Relaxed point defects in ThBe4N4 (P42/mmc)

Each is one defect in a periodic cell, named by the atoms that it adds and removes. Nearby atoms may have rearranged, and its site needn't be the most stable one. Unless it was free, the lattice is the bulk crystal's, which may come from another functional.

One N vacancy (Be80N79Th20), relaxed in r2SCAN:
179
Lattice="8.2851 -4.1426 0 20.7128 0 0 4.1426 0 20.118" pbc="T T T"
N 16.572 -4.131 1.604
N 24.863 -4.135 1.634
N 6.223 -2.067 1.595
N 10.347 -2.076 1.594
N 14.503 -2.071 1.602
N 18.641 -2.071 1.606
N 22.78 -2.072 1.602
N 4.142 0 1.641
N 12.42 -0.008 1.634
N 20.711 -0.012 1.605
Be 7.21 -3.139 2.434
Be 9.361 -3.144 2.432
Be 7.209 -0.998 2.433
Be 9.36 -1.004 2.433
Be 11.36 -3.105 2.536
Be 13.499 -3.111 2.522
Be 15.507 -3.095 2.519
Be 17.637 -3.096 2.521
Be 19.641 -3.119 2.522
Be 21.777 -3.114 2.527
Be 23.785 -3.104 2.521
Be 25.925 -3.096 2.529
Be 3.071 -1.032 2.522
Be 5.21 -1.038 2.536
Be 11.358 -1.046 2.529
Be 13.498 -1.039 2.521
Be 15.506 -1.028 2.527
Be 17.642 -1.024 2.522
Be 19.645 -1.046 2.521
Be 21.776 -1.048 2.52
N 10.319 -4.124 3.448
N 26.96 -4.115 3.448
N 12.43 -2.077 3.435
N 16.578 -2.065 3.433
N 20.705 -2.077 3.433
N 24.853 -2.065 3.435
N 6.251 -0.018 3.448
N 10.322 -0.028 3.448
N 14.499 0 3.456
Th 24.848 -4.088 5.046
Th 12.434 -0.055 5.046
Th 16.572 -4.002 5.067
Th 20.71 -0.141 5.067
Th 4.142 0 5.054
N 14.494 -4.128 6.64
N 18.643 -4.13 6.641
N 8.285 -2.071 6.574
N 12.426 -2.069 6.614
N 16.568 -2.075 6.617
N 20.715 -2.067 6.617
N 24.857 -2.073 6.614
N 2.076 -0.014 6.64
N 14.499 0 6.642
N 18.64 -0.013 6.641
Be 9.321 -3.073 7.521
Be 11.389 -3.077 7.55
Be 19.676 -3.075 7.548
Be 21.751 -3.077 7.55
Be 27.964 -3.072 7.523
Be 5.181 -1.066 7.55
Be 7.25 -1.07 7.521
Be 9.319 -1.071 7.522
Be 15.532 -1.065 7.55
Be 17.608 -1.067 7.547
Be 13.463 -3.072 7.554
Be 15.528 -3.075 7.57
Be 17.609 -3.076 7.57
Be 23.82 -3.076 7.559
Be 25.896 -3.077 7.553
Be 11.388 -1.066 7.553
Be 13.463 -1.067 7.559
Be 19.674 -1.066 7.571
Be 21.755 -1.068 7.569
Be 23.821 -1.07 7.554
N 20.712 -4.141 8.44
N 29 -4.138 8.435
N 4.143 0 8.443
N 8.284 -0.004 8.435
N 16.572 -0.001 8.44
N 6.219 -2.071 8.46
N 10.351 -2.072 8.46
N 14.498 -2.068 8.477
N 18.642 -2.071 8.478
N 22.785 -2.075 8.477
Th 10.355 -4.134 10.069
Th 26.928 -4.138 10.07
Th 6.215 -0.008 10.069
Th 10.354 -0.005 10.07
Th 14.499 0 10.076
N 10.356 -2.071 11.645
N 14.5 -2.071 11.648
N 18.641 -2.071 11.647
N 22.784 -2.071 11.648
N 26.927 -2.071 11.645
N 24.855 -4.142 11.677
N 28.998 -4.142 11.675
N 4.143 0 11.675
N 8.285 -0.001 11.675
N 12.428 0 11.676
Be 9.321 -3.074 12.577
Be 11.392 -3.074 12.577
Be 13.464 -3.074 12.575
Be 15.534 -3.074 12.576
Be 17.607 -3.074 12.576
Be 19.676 -3.074 12.575
Be 21.749 -3.073 12.577
Be 23.819 -3.073 12.578
Be 25.891 -3.074 12.578
Be 27.962 -3.074 12.577
Be 5.178 -1.068 12.576
Be 7.249 -1.068 12.577
Be 9.321 -1.068 12.577
Be 11.392 -1.069 12.576
Be 13.464 -1.07 12.578
Be 15.534 -1.069 12.578
Be 17.607 -1.069 12.576
Be 19.676 -1.069 12.576
Be 21.749 -1.069 12.576
Be 23.819 -1.069 12.575
N 26.927 -4.142 13.477
N 31.069 -4.142 13.476
N 8.285 -2.071 13.507
N 12.427 -2.072 13.507
N 16.571 -2.072 13.508
N 20.713 -2.071 13.508
N 24.856 -2.07 13.508
N 6.214 -0.001 13.476
N 10.357 0 13.476
N 14.499 0 13.478
Th 16.57 -4.141 15.086
Th 20.712 -4.14 15.083
Th 28.999 -4.141 15.085
Th 4.143 -0.003 15.082
Th 16.57 -0.002 15.086
N 18.639 -4.141 16.676
N 22.786 -4.142 16.675
N 8.284 -2.072 16.711
N 12.428 -2.071 16.703
N 16.571 -2.071 16.711
N 20.712 -2.071 16.709
N 24.856 -2.072 16.709
N 6.216 -0.001 16.676
N 18.641 0 16.678
N 22.781 -0.001 16.675
Be 11.357 -3.107 17.594
Be 13.497 -3.107 17.595
Be 15.502 -3.107 17.606
Be 17.638 -3.106 17.604
Be 19.645 -3.108 17.604
Be 21.781 -3.108 17.604
Be 23.786 -3.106 17.601
Be 25.924 -3.106 17.602
Be 27.929 -3.107 17.604
Be 30.066 -3.107 17.605
Be 7.217 -1.036 17.603
Be 9.353 -1.036 17.605
Be 11.357 -1.035 17.595
Be 13.498 -1.035 17.595
Be 15.502 -1.036 17.606
Be 17.639 -1.035 17.604
Be 19.643 -1.036 17.602
Be 21.782 -1.037 17.601
Be 23.787 -1.035 17.603
Be 25.923 -1.035 17.604
N 12.427 -4.14 18.503
N 24.856 -4.142 18.513
N 10.358 -2.071 18.534
N 14.497 -2.071 18.534
N 18.641 -2.071 18.54
N 22.784 -2.071 18.538
N 26.927 -2.072 18.54
N 8.285 0 18.514
N 12.428 -0.002 18.504
N 20.712 -0.001 18.513
Th 12.427 -2.072 20.075
Th 16.582 -2.075 20.108
Th 20.715 -2.053 20.103
Th 24.853 -2.089 20.103
Th 28.985 -2.067 20.108
